Relaxed structures from a DFT study of N on O's site in a stack of amorphous HfO2 between Ti3AlC(001) electrodes

They can include metastable forms and reference structures, such as a clean host or a free molecule. Learned potentials proposed many of the starting structures, and made any amorphous part.

A periodic cell (Al24C16Hf63NO125Ti56, net moment 0.7 μB), relaxed in r2SCAN:
285
Lattice="11.7866 0 0 0 11.7866 0 0.6227 -0.4848 26.7096" pbc="T T T"
Al 10.192 2.439 0.031
Al 1.481 5.08 -0.002
Ti 1.814 8.111 0.011
Al 7.439 11.06 0.025
Al 4.389 2.12 0.082
Al 1.643 10.845 0.075
Al 7.407 5.117 0.234
Al 4.548 7.971 0.179
Ti 0.074 6.634 1.821
Ti 8.947 9.576 1.783
Ti 8.947 0.793 1.945
Ti 0.053 3.673 1.945
Ti 2.977 3.658 1.878
Ti 8.99 6.691 1.928
Ti 5.953 0.687 1.961
C 1.543 2.171 2.007
C 4.487 5.101 2.046
C 10.376 5.165 1.962
Ti 2.985 6.533 2.043
C 7.47 8.084 1.968
Ti 5.995 9.544 2.026
Ti 0.099 9.566 1.984
C 4.485 10.985 1.999
C 10.392 11.042 1.995
Ti 3.002 0.662 2.07
C 7.419 2.194 2.079
Ti 8.879 3.706 2.122
C 1.554 8.062 2.085
Ti 0.092 0.696 2.211
Ti 5.917 3.603 2.15
Ti 5.998 6.576 2.201
Ti 3.068 9.48 2.21
Al 4.487 2.137 4.123
Al 10.369 2.214 4.114
Ti 1.605 2.3 4.091
Ti 4.359 5.001 4.132
Al 1.526 5.1 4.111
Al 7.471 5.103 4.107
Ti 10.514 5.219 4.069
Ti 1.448 7.917 4.132
Al 4.503 8.03 4.105
Al 10.407 8.094 4.062
Ti 7.555 8.198 4.052
Al 1.542 10.999 4.12
Al 7.451 11.038 4.083
Ti 10.275 10.981 4.09
Ti 4.626 11.072 4.109
Ti 7.403 2.058 4.154
Ti 5.98 6.569 5.984
Ti 3.064 9.507 6.048
Ti 3.024 0.696 6.143
Ti 11.814 0.755 6.097
C 1.538 2.177 6.137
C 10.387 5.144 6.137
Ti 8.931 6.631 6.073
C 7.434 8.053 6.134
Ti 11.852 9.546 6.133
C 7.43 2.15 6.239
Ti 5.963 3.608 6.178
Ti 8.928 3.627 6.164
C 4.503 5.091 6.227
Ti 3.004 6.529 6.207
C 1.563 8.067 6.203
Ti 5.991 9.54 6.152
Ti 8.852 9.605 6.215
C 4.492 10.996 6.21
C 10.387 11.03 6.179
Ti 8.923 0.713 6.31
Ti 11.872 3.678 6.31
Ti 5.997 0.645 6.412
Ti 3.087 3.559 6.361
Ti 11.88 6.596 6.389
Al 7.449 5.197 7.989
Al 4.579 7.902 7.988
Al 10.289 8.106 8.024
Al 1.541 11.051 7.986
Al 1.683 5.09 8.106
Al 4.402 2.001 8.249
Ti 1.521 2.063 8.195
Al 10.364 2.248 8.232
Ti 10.178 5.197 8.202
Ti 7.45 8.055 8.237
Ti 1.79 8.437 8.222
Ti 7.303 2.24 8.323
Ti 4.838 5.006 8.326
Ti 4.393 10.905 8.307
Ti 10.373 10.907 8.28
Al 7.353 10.961 8.368
N 5.984 0.69 8.64
O 3.888 1.337 9.948
O 1.612 5.296 9.927
Hf 11.924 6.915 9.933
O 1.184 2.256 10.121
O 10.486 2.656 10.065
O 10.631 5.337 10.106
O 4.228 10.107 10.131
Hf 3.368 6.561 10.213
O 10.271 10.779 10.249
O 7.262 2.542 10.341
O 7.429 7.952 10.308
O 4.674 4.934 10.63
O 1.866 8.068 10.566
Hf 6.553 6.1 10.77
Hf 9.3 8.997 10.761
Hf 11.245 0.712 10.867
Hf 5.82 1.18 10.921
Hf 12.002 3.969 10.881
O 1.341 -0.174 10.968
Hf 5.965 9.455 10.994
Hf 2.485 9.984 11.133
O 4.989 7.524 11.156
O 8.279 5.244 11.436
O 10.897 7.928 11.379
Hf 2.621 1.632 11.496
Hf 8.662 3.136 11.694
O 9.53 1.33 11.817
O 8.037 10.148 11.915
O 0.377 5.885 11.988
O 5.473 11.219 11.99
O 4.541 2.45 12.115
O 2.117 3.619 12.153
O 10.561 3.975 12.413
Hf 10.035 6.083 12.435
O 8.745 7.697 12.546
O 7.132 1.148 12.591
O 0.753 1.622 12.619
O 3.063 6.348 12.588
O 2.995 -0.037 12.719
Hf 4.091 4.351 12.667
O 3.693 9.236 12.697
O 10.964 11.407 12.697
O 1.132 9.541 12.791
O 6.179 8.722 12.907
Hf 8.912 -0.136 13.003
O 5.722 5.674 13
Hf 1.104 7.52 12.971
O 7.553 3.532 13.3
Hf 4.611 7.55 13.452
Hf 1.013 11.462 13.523
Hf 4.611 10.85 13.87
O 11.177 7.079 13.991
Hf 7.861 8.735 13.955
Hf 1.029 3.115 14.076
O 9.515 9.975 14.223
O 9.115 5.58 14.349
Hf 6.76 1.907 14.448
O 2.962 4.03 14.498
O 6.843 10.66 14.503
O 8.687 1.071 14.591
Hf 7.021 5.047 14.609
O 4.841 0.984 14.704
O 5.422 3.542 14.724
O 11.237 2.33 14.824
O 2.032 7.628 14.76
O 6.868 7.223 14.942
O 2.061 1.589 15.011
O 4.656 9.014 15.1
O 2.731 10.755 15.168
O 0.703 4.965 15.274
O 4.304 6.561 15.342
O 11.995 11.119 15.343
Hf 10.65 5.925 15.655
Hf 3.825 2.554 15.762
O 7.943 3.251 15.768
Hf 2.551 5.707 15.893
Hf 10.567 9.826 15.912
Hf 9.781 2.008 16.023
Hf 2.839 8.928 16.084
O 8.577 8.998 16.313
O 6.779 0.947 16.447
Hf 7.545 10.87 16.393
O 9.55 -0.25 16.518
O 10.229 4.036 16.599
O 11.112 7.869 16.618
O 6.604 5.278 16.658
Hf 5.771 7.542 16.692
Hf 1.676 0.098 16.794
O 3.477 4.342 16.99
O 9.173 6.305 17.037
O 6.159 9.687 17.211
O 2.003 7.116 17.349
O 1.394 9.84 17.283
O 11.524 1.048 17.37
O 2.25 2.075 17.431
Hf 8.396 4.462 17.408
O 4.921 2.396 17.59
O 3.661 -0.171 17.666
O 3.981 8.704 17.818
O 8.961 1.939 18.006
O 4.735 6.392 17.974
Hf 9.104 8.028 18.115
O 10.436 9.788 18.111
Hf 6.893 1.515 18.347
O 7.119 7.43 18.279
Hf 5.025 4.426 18.403
Hf 0.474 8.376 18.38
O 7.859 11.44 18.466
Hf 9.903 0.042 18.577
Hf 0.564 2.434 18.713
O 6.993 3.545 18.701
Hf 4.945 10.35 18.707
Hf 3.522 1.48 19.049
O 1.653 0.318 19.14
O 11.8 4.3 19.084
O 8.937 4.987 19.308
Hf 3.325 7.14 19.274
O 10.72 7.263 19.36
O 5.442 0.516 19.486
O 10.869 1.563 19.82
O 3.522 5.209 19.792
O 1.468 7.464 19.89
O 2.044 2.756 20.006
O 8.509 8.57 19.996
O 12.25 9.717 20.049
O 4.793 3 20.098
O 6.084 5.364 20.123
Hf 10.671 5.351 20.224
O 6.209 9.596 20.179
Hf 6.743 7.394 20.297
O 3.578 9.983 20.258
O 9.357 -0.358 20.63
O 7.648 1.932 20.745
Hf 7.651 4.097 20.677
O 4.694 7.635 20.69
Hf 1.858 10.994 20.925
O 3.457 0.888 21.116
Hf 9.622 1.543 21.331
O 9.67 3.69 21.427
O 8.072 6.128 21.432
Hf 8.035 10.019 21.36
Hf 4.52 4.797 21.547
Hf 11.639 8.352 21.479
Hf 5.37 1.534 21.579
O 0.838 0.748 21.812
O 11.319 6.232 21.898
Hf 4.832 9.469 21.923
Hf 1.914 2.452 21.982
O 6.182 11.318 22.072
O 6.267 3.505 22.212
O 6.87 8.405 22.262
O 9.838 8.885 22.259
O 3.732 3.146 22.504
O 0.578 3.84 22.608
O 3.049 5.648 22.632
O 1.37 7.711 22.565
O 0.661 10.105 22.596
O 5.66 6.047 22.834
O 3.21 10.565 22.753
O 10.511 1.66 23.088
Hf 7.513 6.606 23.302
O 8.363 10.693 23.284
Hf 1.115 5.826 23.41
O 4.03 8.266 23.358
Hf 10.409 3.81 23.56
O 5.144 1.353 23.657
O 8.403 4.625 23.662
Hf 12.089 0.213 23.771
O 2.177 1.522 23.89
Hf 2.089 9.018 23.914
Hf 6.888 -0.091 24.181
Hf 6.84 3.494 24.286
Hf 4.159 6.438 24.294
Hf 9.689 9.256 24.281
Hf 3.66 -0.025 24.596
O 7.727 1.744 24.609
O 11.285 5.31 24.582
O 5.303 10.532 24.584
Hf 3.555 2.985 24.718
O 4.99 4.441 24.651
O 8.441 7.681 24.683
O 10.703 10.918 24.68
O 2.2 7.09 24.806
O 11.376 8.24 24.753
O 2.233 4.523 24.862
O 1.744 10.885 24.903
O 10.351 3.078 25.363
O 11.962 1.019 25.679
Ti 10.935 4.674 26.543
Al 11.221 7.754 26.526
Ti 7.901 7.478 26.592
Ti 5.154 10.261 26.613
Ti 1.828 1.508 26.674
Ti 7.951 1.788 26.703
Ti 5.388 4.695 26.681
Ti 11.134 10.982 26.655

A periodic cell (Al24C16Hf63NO125Ti56, net moment 0.7 μB), relaxed in r2SCAN:
285
Lattice="11.7866 0 0 0 11.7866 0 0.6227 -0.4848 26.7096" pbc="T T T"
Al 10.2 2.459 0.025
Ti 1.821 8.125 0.006
Al 7.44 11.083 0.017
Al 4.398 2.131 0.075
Al 1.645 10.858 0.07
Al 7.417 5.144 0.229
Al 4.556 7.992 0.169
Ti 0.078 6.664 1.814
Ti 8.959 9.598 1.772
Ti 8.949 0.81 1.928
Ti 0.07 3.702 1.926
Ti 2.994 3.677 1.868
Ti 8.992 6.71 1.931
Ti 5.955 0.715 1.963
C 1.552 2.194 1.986
C 7.423 2.218 2.048
C 4.497 5.131 2.035
C 10.385 5.189 1.951
Ti 2.988 6.555 2.026
C 7.479 8.111 1.958
Ti 0.112 9.595 1.985
Ti 6.006 9.575 2.011
C 4.493 11.01 1.998
C 10.4 11.067 1.991
Ti 3.002 0.678 2.059
Ti 5.932 3.639 2.143
Ti 8.895 3.722 2.114
C 1.562 8.087 2.079
Ti 0.097 0.723 2.201
Ti 5.999 6.614 2.196
Ti 3.08 9.501 2.198
Al 10.418 8.123 4.05
Ti 7.562 8.248 4.04
Ti 7.431 2.082 4.119
Al 4.488 2.177 4.105
Al 10.382 2.236 4.094
Ti 1.602 2.328 4.066
Al 1.537 5.131 4.096
Ti 4.356 5.053 4.115
Al 7.484 5.135 4.087
Ti 10.536 5.237 4.054
Ti 1.468 7.946 4.127
Al 4.513 8.072 4.104
Al 1.557 11.026 4.117
Ti 10.273 11.009 4.082
Ti 4.627 11.084 4.112
Al 7.461 11.063 4.082
Ti 5.987 6.606 5.963
Ti 8.941 6.649 6.037
Ti 3.041 0.731 6.138
Ti 11.818 0.794 6.085
C 1.556 2.206 6.104
Ti 8.973 3.644 6.133
Ti 5.974 3.657 6.137
C 10.406 5.176 6.122
C 7.441 8.095 6.106
Ti 3.083 9.535 6.076
Ti 11.861 9.576 6.129
C 7.441 2.21 6.195
C 4.511 5.131 6.21
Ti 3.011 6.567 6.214
C 1.571 8.105 6.197
Ti 6.012 9.595 6.201
C 4.496 11.032 6.237
C 10.391 11.072 6.158
Ti 5.965 0.737 6.276
Ti 8.892 0.73 6.332
Ti 3.092 3.604 6.333
Ti 11.899 3.717 6.295
Ti 8.886 9.612 6.262
Ti 11.894 6.625 6.37
Al 7.46 5.203 7.942
Al 4.594 7.942 7.991
Al 10.315 8.103 8.032
Al 1.551 11.093 7.96
Al 1.691 5.127 8.1
Al 4.44 2.043 8.199
Ti 1.543 2.109 8.16
Al 10.402 2.249 8.205
Ti 10.184 5.226 8.187
Ti 7.436 7.912 8.184
Ti 1.778 8.458 8.218
Al 7.391 11.086 8.192
Ti 7.416 2.413 8.276
Ti 4.848 5.059 8.311
Ti 10.423 10.923 8.266
Ti 4.511 10.97 8.402
N 6.501 11.162 9.805
O 4.081 1.152 9.91
O 1.625 5.308 9.922
Hf 11.912 6.918 9.948
O 10.558 2.613 10.048
O 1.303 2.297 10.077
O 10.652 5.309 10.086
Hf 3.371 6.581 10.23
O 7.393 8.076 10.224
O 4.081 9.987 10.158
O 10.201 10.793 10.229
O 7.31 2.414 10.264
O 4.705 4.958 10.6
O 1.839 8.063 10.623
Hf 6.533 6.151 10.785
Hf 9.287 8.973 10.759
O 1.346 -0.184 10.873
Hf 11.244 0.693 10.867
Hf 0.259 3.96 10.873
Hf 5.946 0.966 10.957
Hf 5.896 9.557 11.01
O 4.978 7.519 11.184
Hf 2.439 9.968 11.252
O 8.264 5.233 11.409
O 10.866 7.915 11.394
Hf 2.671 1.586 11.45
Hf 8.673 3.15 11.646
O 9.526 1.342 11.827
O 0.371 5.883 11.989
O 8.076 10.104 12.005
O 4.462 2.431 12.128
O 2.099 3.612 12.15
O 5.325 11.17 12.166
O 10.553 3.964 12.38
Hf 10.03 6.064 12.435
O 8.684 7.639 12.504
O 0.773 1.606 12.564
O 3.055 6.322 12.598
O 2.914 -0.085 12.739
O 7.123 1.038 12.651
Hf 4.081 4.312 12.672
O 10.97 11.406 12.69
O 3.595 9.163 12.813
O 6.138 8.735 12.924
O 1.054 9.541 12.869
Hf 8.936 -0.14 13.019
O 5.731 5.638 12.981
Hf 1.115 7.509 12.992
O 7.552 3.469 13.261
Hf 4.617 7.514 13.464
Hf 0.98 11.491 13.582
Hf 7.842 8.734 13.918
O 11.159 7.058 13.991
Hf 4.566 10.802 13.989
Hf 1.024 3.09 14.053
O 9.505 9.959 14.249
O 9.11 5.542 14.338
Hf 6.751 1.866 14.472
O 2.951 3.992 14.502
O 8.675 1.025 14.628
Hf 7.022 5.009 14.584
O 6.785 10.612 14.572
O 5.418 3.51 14.712
O 4.816 0.958 14.754
O 11.222 2.271 14.771
O 1.996 7.577 14.803
O 6.855 7.2 14.916
O 2.03 1.55 15
O 4.64 8.945 15.175
O 2.713 10.723 15.226
O 0.689 4.924 15.259
O 4.3 6.493 15.33
O 11.976 11.107 15.391
Hf 10.645 5.9 15.648
O 7.939 3.227 15.75
Hf 3.805 2.524 15.767
Hf 2.54 5.671 15.887
Hf 10.554 9.792 15.934
Hf 9.797 1.978 16.023
Hf 2.808 8.88 16.126
O 8.571 8.97 16.339
Hf 7.538 10.835 16.421
O 9.544 -0.28 16.544
O 6.771 0.919 16.469
O 10.232 4.001 16.585
O 6.608 5.261 16.636
O 11.108 7.838 16.632
Hf 5.771 7.507 16.676
Hf 1.66 0.067 16.831
O 3.462 4.316 16.999
O 9.173 6.272 17.033
O 6.151 9.655 17.246
O 1.377 9.813 17.317
O 11.508 1.054 17.37
O 2.243 2.053 17.427
Hf 8.391 4.432 17.394
O 1.996 7.082 17.365
O 4.911 2.378 17.594
O 3.651 -0.187 17.686
O 3.949 8.689 17.857
O 8.951 1.926 18.003
O 4.728 6.374 17.968
Hf 9.093 7.997 18.122
O 10.429 9.762 18.13
O 7.114 7.397 18.281
Hf 6.888 1.498 18.36
Hf 5.014 4.408 18.401
Hf 0.458 8.345 18.399
O 7.856 11.426 18.498
Hf 9.896 0.026 18.589
Hf 0.554 2.433 18.71
O 6.984 3.535 18.693
Hf 4.928 10.33 18.72
O 1.633 0.303 19.141
Hf 3.517 1.468 19.052
O 11.799 4.3 19.082
O 8.941 4.958 19.298
Hf 3.313 7.116 19.278
O 10.704 7.248 19.384
O 5.432 0.502 19.499
O 10.862 1.565 19.823
O 3.52 5.186 19.794
O 1.458 7.435 19.903
O 2.039 2.746 19.999
O 8.491 8.569 19.994
O 4.795 2.987 20.1
O 6.08 5.353 20.121
O 12.244 9.695 20.062
Hf 10.664 5.333 20.232
O 6.193 9.584 20.191
Hf 6.73 7.389 20.294
O 3.566 9.978 20.281
O 9.367 -0.365 20.646
O 7.648 1.927 20.74
Hf 7.648 4.091 20.664
O 4.682 7.619 20.696
Hf 1.843 10.981 20.933
O 3.447 0.884 21.121
Hf 9.621 1.539 21.337
O 9.667 3.687 21.432
O 8.072 6.126 21.418
Hf 8.021 10.019 21.355
Hf 4.527 4.795 21.547
Hf 11.622 8.338 21.488
Hf 5.365 1.526 21.577
O 0.833 0.747 21.812
O 11.309 6.22 21.91
Hf 4.819 9.461 21.933
Hf 1.918 2.446 21.977
O 6.179 11.318 22.071
O 6.272 3.499 22.212
O 6.865 8.405 22.266
O 9.822 8.874 22.263
O 3.733 3.147 22.501
O 0.585 3.839 22.602
O 3.058 5.653 22.625
O 1.365 7.71 22.563
O 0.643 10.106 22.603
O 5.672 6.044 22.838
O 3.195 10.561 22.766
O 10.515 1.67 23.091
Hf 7.524 6.621 23.29
O 8.359 10.697 23.28
Hf 1.125 5.822 23.401
O 4.02 8.264 23.365
Hf 10.417 3.819 23.555
O 5.126 1.343 23.654
O 8.42 4.645 23.658
Hf 12.084 0.222 23.77
O 2.174 1.527 23.892
Hf 2.061 9.017 23.926
Hf 6.885 -0.083 24.177
Hf 6.854 3.524 24.276
Hf 4.157 6.439 24.292
Hf 9.689 9.273 24.278
Hf 3.656 -0.029 24.588
O 7.721 1.761 24.584
O 4.998 4.444 24.648
O 11.301 5.316 24.583
O 5.303 10.533 24.579
Hf 3.566 2.986 24.71
O 8.451 7.691 24.679
O 11.4 8.276 24.744
O 10.687 10.943 24.681
O 2.197 7.087 24.807
O 2.248 4.531 24.853
O 1.732 10.892 24.911
O 10.341 3.093 25.361
O 11.964 1.036 25.675
Ti 10.938 4.693 26.535
Al 11.239 7.785 26.519
Ti 7.911 7.497 26.585
Ti 5.159 10.285 26.61
Ti 11.139 10.999 26.649
Ti 1.839 1.525 26.654
Ti 7.961 1.812 26.68
Al 2.114 4.613 26.696
Ti 5.399 4.713 26.674

A periodic cell (Al24C16Hf63NO125Ti56, net moment 0.6 μB), relaxed in r2SCAN:
285
Lattice="11.7866 0 0 0 11.7866 0 0.6227 -0.4848 26.7096" pbc="T T T"
Al 10.202 2.46 0.031
Al 1.489 5.101 0.001
Ti 1.817 8.127 0.021
Al 7.44 11.096 0.031
Al 4.389 2.131 0.097
Al 1.643 10.87 0.096
Al 7.413 5.151 0.245
Al 4.555 8.004 0.183
Ti 0.079 6.669 1.832
Ti 8.954 9.611 1.789
Ti 8.95 0.821 1.938
Ti 0.065 3.707 1.936
Ti 2.991 3.687 1.89
Ti 8.993 6.721 1.95
Ti 5.959 0.717 1.993
C 1.551 2.202 2.007
C 10.384 5.197 1.965
Ti 2.988 6.565 2.037
C 7.481 8.122 1.987
Ti 0.102 9.597 2.005
Ti 6.005 9.585 2.014
C 4.492 11.02 2.045
C 10.398 11.077 2.011
Ti 3.008 0.694 2.1
C 7.422 2.226 2.067
Ti 8.893 3.732 2.128
C 4.497 5.14 2.053
C 1.561 8.096 2.101
Ti 0.1 0.725 2.217
Ti 5.929 3.644 2.169
Ti 6 6.628 2.211
Ti 3.079 9.512 2.227
Ti 7.448 2.084 4.14
Al 4.487 2.181 4.131
Al 10.383 2.247 4.11
Ti 1.592 2.347 4.085
Al 1.536 5.146 4.115
Ti 4.352 5.07 4.135
Al 7.488 5.151 4.097
Ti 10.539 5.244 4.071
Al 4.527 8.089 4.124
Al 10.41 8.137 4.079
Ti 7.537 8.276 4.076
Al 1.551 11.037 4.136
Ti 10.263 11.024 4.105
Al 7.457 11.067 4.12
Ti 1.466 7.964 4.152
Ti 4.647 11.067 4.165
Ti 5.986 6.59 5.972
Ti 3.037 0.725 6.148
Ti 11.824 0.802 6.11
C 1.556 2.213 6.121
Ti 5.974 3.674 6.121
Ti 8.968 3.668 6.143
C 10.404 5.195 6.142
Ti 8.931 6.67 6.06
C 7.423 8.113 6.143
Ti 3.064 9.548 6.054
C 7.436 2.232 6.22
C 4.501 5.136 6.236
Ti 3.016 6.588 6.212
C 1.565 8.115 6.24
Ti 11.876 9.604 6.163
C 10.393 11.09 6.181
Ti 5.97 0.747 6.299
Ti 3.092 3.61 6.344
Ti 11.895 3.729 6.309
Ti 8.876 9.639 6.3
C 4.502 11.026 6.311
Ti 8.916 0.776 6.351
Ti 11.892 6.643 6.384
Ti 5.981 9.569 6.375
Al 7.45 5.221 7.958
Al 10.313 8.116 8.046
Al 1.599 11.103 8.023
Al 1.693 5.142 8.098
Al 4.481 7.854 8.087
Al 4.434 2.037 8.211
Ti 1.544 2.116 8.173
Al 10.402 2.276 8.228
Ti 10.171 5.247 8.206
Ti 7.429 7.945 8.212
Al 7.486 11.261 8.244
Ti 7.385 2.469 8.308
Ti 4.834 5.011 8.335
Ti 1.823 8.489 8.273
Ti 10.444 10.948 8.289
O 5.721 9.132 8.48
Ti 4.51 10.96 8.476
N 6.445 11.222 9.761
O 4.024 1.054 9.904
O 1.625 5.305 9.919
Hf 11.93 6.931 9.954
O 1.264 2.274 10.089
O 10.529 2.643 10.084
O 10.656 5.328 10.107
O 10.213 10.801 10.238
O 7.308 2.417 10.299
Hf 3.36 6.569 10.269
O 7.459 7.994 10.266
O 4.684 4.926 10.611
O 1.838 8.075 10.681
Hf 6.542 6.104 10.767
Hf 9.312 8.966 10.767
Hf 11.232 0.703 10.897
Hf 0.28 3.974 10.88
Hf 5.919 9.518 10.855
O 1.332 11.567 10.892
Hf 5.907 0.984 10.971
O 5.008 7.5 11.132
Hf 2.538 9.991 11.205
Hf 2.649 1.573 11.448
O 8.29 5.262 11.446
O 10.896 7.925 11.403
Hf 8.745 3.199 11.58
O 9.465 1.337 11.823
O 8.057 10.114 11.943
O 0.409 5.903 11.985
O 5.177 11.07 12.02
O 4.457 2.407 12.086
O 2.1 3.598 12.148
O 10.612 3.977 12.409
Hf 10.075 6.095 12.444
O 8.74 7.67 12.527
O 0.761 1.592 12.564
O 3.095 6.3 12.607
O 2.906 -0.083 12.741
O 7.007 0.915 12.689
Hf 4.098 4.291 12.68
O 10.941 11.412 12.7
O 6.125 8.765 12.84
O 3.567 9.099 12.768
O 1.068 9.559 12.828
O 5.756 5.617 12.945
Hf 8.895 -0.147 13.007
Hf 1.168 7.54 12.967
O 7.592 3.401 13.212
Hf 4.67 7.504 13.448
Hf 0.973 11.459 13.563
Hf 7.802 8.746 13.874
Hf 4.566 10.791 13.945
Hf 1.003 3.082 14.049
O 11.193 7.061 13.99
O 9.461 9.969 14.245
O 9.126 5.546 14.333
Hf 6.729 1.848 14.46
O 2.94 3.979 14.498
Hf 7.071 4.982 14.516
O 6.755 10.609 14.549
O 8.649 1.016 14.618
O 5.407 3.506 14.645
O 4.792 0.945 14.739
O 11.214 2.248 14.773
O 6.809 7.212 14.831
O 1.988 7.574 14.805
O 2.021 1.546 15
O 4.645 8.95 15.126
O 2.72 10.706 15.203
O 0.685 4.908 15.268
O 4.293 6.507 15.335
O 11.982 11.069 15.385
Hf 10.663 5.907 15.644
O 7.924 3.227 15.728
Hf 3.783 2.51 15.759
Hf 2.538 5.665 15.875
Hf 10.536 9.779 15.914
Hf 9.773 1.976 16.009
Hf 2.834 8.865 16.108
O 8.564 8.958 16.344
Hf 7.533 10.83 16.396
O 9.539 -0.285 16.529
O 6.754 0.912 16.458
O 6.662 5.314 16.544
O 10.214 3.997 16.566
O 11.122 7.844 16.627
Hf 5.795 7.462 16.66
Hf 1.66 0.044 16.818
O 3.453 4.305 16.993
O 9.204 6.279 17.044
O 6.158 9.639 17.224
O 1.416 9.798 17.323
O 11.51 1.031 17.369
O 2.245 2.028 17.422
Hf 8.38 4.45 17.368
O 2.008 7.064 17.364
O 4.895 2.362 17.593
O 3.655 -0.212 17.679
O 3.981 8.655 17.84
O 8.942 1.916 17.99
O 4.757 6.333 17.971
Hf 9.102 8 18.127
O 10.438 9.762 18.12
Hf 6.881 1.494 18.349
O 7.126 7.377 18.282
Hf 4.969 4.37 18.435
Hf 0.472 8.345 18.393
O 7.847 11.417 18.474
Hf 9.888 0.019 18.575
Hf 0.554 2.413 18.705
O 6.963 3.545 18.66
Hf 4.944 10.309 18.704
O 1.637 0.284 19.143
Hf 3.513 1.43 19.05
O 11.792 4.279 19.079
O 8.936 4.942 19.286
Hf 3.324 7.102 19.262
O 10.716 7.244 19.389
O 5.433 0.487 19.493
O 10.857 1.552 19.817
O 3.511 5.171 19.81
O 1.478 7.437 19.897
O 2.04 2.727 19.993
O 8.496 8.561 19.998
O 4.791 2.969 20.107
O 6.072 5.338 20.135
O 12.241 9.684 20.066
Hf 10.658 5.321 20.224
O 6.198 9.57 20.186
Hf 6.735 7.375 20.291
O 3.569 9.966 20.27
O 9.349 -0.371 20.638
Hf 7.642 4.08 20.649
O 7.644 1.923 20.717
O 4.685 7.604 20.693
Hf 1.843 10.965 20.937
O 3.448 0.87 21.125
Hf 9.617 1.531 21.332
O 9.66 3.678 21.431
O 8.074 6.114 21.415
Hf 8.021 10.008 21.363
Hf 11.618 8.321 21.485
Hf 5.364 1.51 21.58
Hf 4.532 4.789 21.568
O 0.833 0.734 21.812
O 11.312 6.202 21.903
Hf 4.816 9.446 21.92
Hf 1.919 2.434 21.973
O 6.176 11.301 22.074
O 6.275 3.484 22.217
O 6.865 8.393 22.265
O 9.824 8.863 22.272
O 3.73 3.141 22.507
O 0.589 3.828 22.609
O 3.064 5.649 22.644
O 1.358 7.699 22.571
O 0.643 10.096 22.609
O 3.197 10.547 22.765
O 5.681 6.033 22.856
O 10.512 1.661 23.088
Hf 7.534 6.618 23.293
O 8.357 10.691 23.288
Hf 1.125 5.811 23.41
O 4.025 8.258 23.368
Hf 10.417 3.81 23.558
O 5.122 1.328 23.654
O 8.425 4.646 23.666
Hf 12.087 0.216 23.776
O 2.177 1.516 23.886
Hf 2.061 9.008 23.928
Hf 6.884 -0.084 24.186
Hf 6.856 3.532 24.283
Hf 4.162 6.441 24.308
Hf 9.694 9.271 24.288
Hf 3.655 -0.034 24.594
O 7.712 1.764 24.593
O 11.299 5.311 24.586
O 5.305 10.538 24.611
Hf 3.557 2.98 24.718
O 4.992 4.437 24.661
O 8.447 7.695 24.689
O 10.69 10.942 24.694
O 2.199 7.083 24.818
O 11.4 8.276 24.762
O 2.239 4.521 24.867
O 1.735 10.881 24.916
O 10.34 3.09 25.366
O 11.972 1.037 25.681
Ti 10.932 4.695 26.547
Al 11.235 7.79 26.539
Ti 7.917 7.504 26.601
Ti 5.155 10.312 26.645
Ti 1.839 1.523 26.677
Ti 7.95 1.821 26.695
Ti 5.396 4.713 26.689
Ti 11.145 11.002 26.664
